Relaxed structures: Pnma TcP3(100) on P42/nmc HfO2(101)

4 cells of TcP3(100) on 3 of HfO2(101), with [010] along [10-1]; the film is strained by +4.2% and +0.9% in the plane and −1.0% along its normal. The learned potential PET-MAD placed the film on the substrate, for up to three pairs of terminations. DFT then relaxed up to 6 Å on each side of the interface, with the rest of the substrate held and the rest of the film rigid, and the same atoms of each slab alone.

The interface (42 Hf, 84 O, 72 P and 24 Tc atoms), relaxed in r2SCAN+rVV10:
222
Lattice="0 6.265 0 -10.6927 0 0 0 0 56" pbc="T T F"
O -8.926 5.683 6.89
O -5.362 5.683 6.89
O -1.798 5.683 6.89
O -7.128 2.238 7.093
O -3.564 2.238 7.093
O 0 2.238 7.093
Hf -8.917 1.302 7.724
Hf -5.352 1.302 7.724
Hf -1.788 1.302 7.724
Hf -10.681 4.524 7.821
Hf -7.116 4.524 7.821
Hf -3.552 4.524 7.821
O -8.907 3.644 8.405
O -5.343 3.644 8.405
O -1.778 3.644 8.405
O -7.134 0.114 8.65
O -3.57 0.114 8.65
O -0.006 0.114 8.65
O -8.915 1.509 9.792
O -5.35 1.509 9.792
O -1.786 1.509 9.792
O -10.691 4.261 10.055
O -7.126 4.261 10.055
O -3.562 4.261 10.055
Hf -10.692 0.277 10.694
Hf -7.127 0.277 10.694
Hf -3.563 0.277 10.694
Hf -8.911 3.38 10.65
Hf -5.347 3.38 10.65
Hf -1.783 3.38 10.65
O -8.91 5.679 11.277
O -5.346 5.679 11.277
O -1.782 5.679 11.277
O -7.128 2.149 11.544
O -3.564 2.149 11.544
O 0 2.149 11.544
O -8.911 3.565 12.735
O -5.346 3.565 12.735
O -1.782 3.565 12.735
O -7.128 0.022 13.019
O -3.564 0.022 13.019
O 0 0.022 13.019
Hf -7.128 2.3 13.609
Hf -3.564 2.3 13.609
Hf 0 2.3 13.609
Hf -8.911 5.433 13.609
Hf -5.346 5.433 13.609
Hf -1.782 5.433 13.609
O -8.911 1.446 14.2
O -5.346 1.446 14.2
O -1.782 1.446 14.2
O -7.128 4.168 14.484
O -3.564 4.168 14.484
O 0 4.168 14.484
O -8.911 5.593 15.666
O -5.346 5.593 15.666
O -1.782 5.593 15.666
O -7.128 2.05 15.95
O -3.564 2.05 15.95
O 0 2.05 15.95
Hf -8.911 1.196 16.541
Hf -5.346 1.196 16.541
Hf -1.782 1.196 16.541
Hf -7.128 4.328 16.541
Hf -3.564 4.328 16.541
Hf 0 4.328 16.541
O -8.911 3.474 17.131
O -5.346 3.474 17.131
O -1.782 3.474 17.131
O -7.128 6.196 17.416
O -3.564 6.196 17.416
O 0 6.196 17.416
O -8.911 1.356 18.597
O -5.346 1.356 18.597
O -1.782 1.356 18.597
O -7.128 4.077 18.881
O -3.564 4.077 18.881
O 0 4.077 18.881
Hf -7.128 0.091 19.472
Hf -3.564 0.091 19.472
Hf 0 0.091 19.472
Hf -8.911 3.223 19.472
Hf -5.346 3.223 19.472
Hf -1.782 3.223 19.472
O -8.911 5.502 20.062
O -5.346 5.502 20.062
O -1.782 5.502 20.062
O -7.128 1.959 20.347
O -3.564 1.959 20.347
O 0 1.959 20.347
O -8.929 3.358 21.534
O -5.332 3.353 21.513
O -1.778 3.423 21.584
O -10.65 6.06 21.778
O -3.606 6.087 21.775
O -7.136 6.191 21.874
Hf -7.146 2.084 22.422
Hf -3.526 2.169 22.397
Hf -0.041 2.193 22.406
Hf -5.384 5.22 22.429
Hf -1.781 5.353 22.357
Hf -8.884 5.226 22.475
O -1.778 1.189 22.798
O -9.037 1.293 23.115
O -5.242 1.281 23.104
O -7.102 3.976 23.15
O -3.733 4.06 23.28
O -10.538 4.052 23.357
O -1.817 5.28 24.435
O -8.558 5.454 24.529
O -7.126 1.896 24.6
O -5.582 5.421 24.58
O -3.304 2.038 24.756
O -0.339 2.029 24.815
Hf -9.068 1.093 25.289
Hf -5.175 1.149 25.251
Hf -7.19 3.941 25.272
Hf -3.726 4.274 25.29
Hf -0.064 4.129 25.4
Hf -1.819 0.778 25.528
O -5.3 3.143 25.822
O -9.01 3.182 25.831
O -10.57 6.053 26.037
O -3.694 6.174 26.078
O -2.002 3.893 26.492
O -7.641 0.728 26.691
P -6.827 4.242 27.928
P -1.493 1.127 28.062
P -1.627 4.118 28.122
P -7.034 0.996 28.155
Tc -10.654 5.601 28.744
Tc -5.322 2.455 28.788
Tc -5.269 5.926 28.822
Tc -10.586 2.818 28.851
P -3.616 4.172 29.147
P -8.736 4.253 29.131
P -3.436 1.09 29.191
P -8.958 1.069 29.266
P -6.338 2.617 30.786
P -0.978 2.651 30.812
P -0.975 5.719 30.776
P -6.315 5.793 30.812
P -7.9 1.07 31.198
P -2.496 1.063 31.182
P -7.856 4.215 31.159
P -2.56 4.196 31.151
P -5.359 2.635 32.779
P -0.004 2.645 32.794
P -5.353 5.779 32.795
P -0.009 5.762 32.776
Tc -8.983 1.081 33.262
Tc -3.637 1.081 33.262
Tc -8.983 4.213 33.262
Tc -3.637 4.213 33.262
P -7.204 2.621 34.096
P -1.858 2.621 34.096
P -7.204 5.754 34.096
P -1.858 5.754 34.096
P -9.879 1.06 35.459
P -4.533 1.06 35.459
P -9.879 4.192 35.459
P -4.533 4.192 35.459
Tc -6.31 2.647 36.294
Tc -0.964 2.647 36.294
Tc -6.31 5.779 36.294
Tc -0.964 5.779 36.294
P -8.046 1.076 36.775
P -2.699 1.076 36.775
P -8.046 4.208 36.775
P -2.699 4.208 36.775
P -10.545 2.673 38.39
P -5.199 2.673 38.39
P -10.545 5.806 38.39
P -5.199 5.806 38.39
P -9.009 1.104 38.764
P -3.662 1.104 38.764
P -9.009 4.237 38.764
P -3.662 4.237 38.764
P -6.161 2.701 40.379
P -0.814 2.701 40.379
P -6.161 5.833 40.379
P -0.814 5.833 40.379
Tc -7.89 1.126 40.862
Tc -2.544 1.126 40.862
Tc -7.89 4.258 40.862
Tc -2.544 4.258 40.862
P -9.668 2.719 41.695
P -4.322 2.719 41.695
P -9.668 5.851 41.695
P -4.322 5.851 41.695
P -6.995 1.153 43.058
P -1.648 1.153 43.058
P -6.995 4.285 43.058
P -1.648 4.285 43.058
Tc -10.566 2.69 43.895
Tc -5.219 2.69 43.895
Tc -10.566 5.822 43.895
Tc -5.219 5.822 43.895
P -8.834 1.128 44.373
P -3.487 1.128 44.373
P -8.834 4.26 44.373
P -3.487 4.26 44.373
P -6.299 2.697 45.989
P -0.953 2.697 45.989
P -6.299 5.83 45.989
P -0.953 5.83 45.989
P -7.85 1.13 46.346
P -2.503 1.13 46.346
P -7.85 4.263 46.346
P -2.503 4.263 46.346
P -5.377 2.694 48.02
P -0.031 2.694 48.02
P -5.377 5.827 48.02
P -0.031 5.827 48.02
Tc -8.903 1.128 48.303
Tc -3.557 1.128 48.303
Tc -8.903 4.261 48.303
Tc -3.557 4.261 48.303
P -7.324 2.694 49.121
P -1.978 2.694 49.121
P -7.324 5.827 49.121
P -1.978 5.827 49.121

The strained slab of Pnma TcP3(100) alone (72 P and 24 Tc atoms), relaxed in r2SCAN+rVV10:
96
Lattice="0 6.265 0 -10.6927 0 0 0 0 34.56" pbc="T T F"
P -6.878 1.131 6.593
P -1.532 1.134 6.59
P -6.878 4.263 6.594
P -1.532 4.266 6.59
Tc -10.612 2.702 7.543
Tc -5.265 2.699 7.545
Tc -10.614 5.835 7.545
Tc -5.266 5.832 7.546
P -8.798 1.134 7.852
P -3.45 1.131 7.853
P -8.798 4.268 7.852
P -3.45 4.265 7.853
P -6.326 2.7 9.493
P -0.979 2.702 9.492
P -6.326 5.832 9.494
P -0.981 5.835 9.493
P -7.884 1.135 9.87
P -2.537 1.137 9.87
P -7.884 4.267 9.87
P -2.537 4.268 9.87
P -5.357 2.695 11.487
P -0.011 2.695 11.487
P -5.357 5.828 11.487
P -0.011 5.828 11.487
Tc -8.985 1.136 11.96
Tc -3.638 1.136 11.96
Tc -8.985 4.269 11.96
Tc -3.638 4.269 11.96
P -7.205 2.677 12.794
P -1.859 2.677 12.794
P -7.205 5.809 12.794
P -1.859 5.809 12.794
P -9.88 1.115 14.157
P -4.534 1.115 14.157
P -9.88 4.248 14.157
P -4.534 4.248 14.157
Tc -6.311 2.702 14.992
Tc -0.965 2.702 14.992
Tc -6.311 5.835 14.992
Tc -0.965 5.835 14.992
P -8.047 1.131 15.473
P -2.7 1.131 15.473
P -8.047 4.264 15.473
P -2.7 4.264 15.473
P -10.546 2.729 17.088
P -5.2 2.729 17.088
P -10.546 5.861 17.088
P -5.2 5.861 17.088
P -9.01 1.159 17.462
P -3.663 1.159 17.462
P -9.01 4.292 17.462
P -3.663 4.292 17.462
P -6.162 2.756 19.077
P -0.815 2.756 19.077
P -6.162 5.888 19.077
P -0.815 5.888 19.077
Tc -7.891 1.181 19.56
Tc -2.545 1.181 19.56
Tc -7.891 4.314 19.56
Tc -2.545 4.314 19.56
P -9.669 2.774 20.393
P -4.323 2.774 20.393
P -9.669 5.906 20.393
P -4.323 5.906 20.393
P -6.996 1.208 21.756
P -1.65 1.208 21.756
P -6.996 4.341 21.756
P -1.65 4.341 21.756
Tc -10.567 2.745 22.593
Tc -5.22 2.745 22.593
Tc -10.567 5.878 22.593
Tc -5.22 5.878 22.593
P -8.835 1.183 23.071
P -3.489 1.183 23.071
P -8.835 4.316 23.071
P -3.489 4.316 23.071
P -6.301 2.753 24.687
P -0.954 2.753 24.687
P -6.301 5.885 24.687
P -0.954 5.885 24.687
P -7.851 1.185 25.044
P -2.505 1.185 25.044
P -7.851 4.318 25.044
P -2.505 4.318 25.044
P -5.378 2.75 26.718
P -0.032 2.75 26.718
P -5.378 5.882 26.718
P -0.032 5.882 26.718
Tc -8.905 1.184 27.001
Tc -3.558 1.184 27.001
Tc -8.905 4.316 27.001
Tc -3.558 4.316 27.001
P -7.326 2.75 27.819
P -1.979 2.75 27.819
P -7.326 5.882 27.819
P -1.979 5.882 27.819
